Relaxed crystal structures

GeV(BO3)2 (R-3), relaxed in r2SCAN+U:
{"group": "R-3", "cell": {"a": 4.612, "c": 14.613}, "sites": [["V", "3a", 0, 0, 0], ["Ge", "3b", 0, 0, 0.5], ["B", "6c", 0, 0, 0.2404], ["O", "18f", 0.2837, 0.9726, 0.2426]]}

Mg4VO5 (P-3m1), relaxed in r2SCAN+U:
{"group": "P-3m1", "cell": {"a": 2.957, "c": 12.521}, "sites": [["V", "1a", 0, 0, 0], ["O", "2d", "1/3", "2/3", 0.1093], ["Mg", "2c", 0, 0, 0.2089], ["O", "2d", "1/3", "2/3", 0.6942], ["Mg", "2d", "1/3", "2/3", 0.4029], ["O", "1b", 0, 0, 0.5]]}
